Relaxed crystal structures

Ni2RhAl3 (P-3m1), relaxed in r2SCAN:
{"group": "P-3m1", "cell": {"a": 4.11, "c": 5.06}, "sites": [["Rh", "1a", 0, 0, 0], ["Al", "1b", 0, 0, 0.5], ["Ni", "2d", "1/3", "2/3", 0.3303], ["Al", "2d", "1/3", "2/3", 0.8229]]}

Ni2RhAl3 (P4/mmm), relaxed in r2SCAN:
{"group": "P4/mmm", "cell": {"a": 2.905, "c": 8.723}, "sites": [["Rh", "1a", 0, 0, 0], ["Ni", "2g", 0, 0, 0.3378], ["Al", "2h", 0.5, 0.5, 0.1768], ["Al", "1d", 0.5, 0.5, 0.5]]}

Ni2RhBe3 (P4/mmm), relaxed in r2SCAN:
{"group": "P4/mmm", "cell": {"a": 2.678, "c": 7.857}, "sites": [["Rh", "1a", 0, 0, 0], ["Ni", "2g", 0, 0, 0.3405], ["Be", "2h", 0.5, 0.5, 0.1744], ["Be", "1d", 0.5, 0.5, 0.5]]}

Ni2RhAl3 (P4/mmm), relaxed in PBEsol:
{"group": "P4/mmm", "cell": {"a": 2.901, "c": 8.719}, "sites": [["Rh", "1a", 0, 0, 0], ["Ni", "2g", 0, 0, 0.3377], ["Al", "2h", 0.5, 0.5, 0.1766], ["Al", "1d", 0.5, 0.5, 0.5]]}
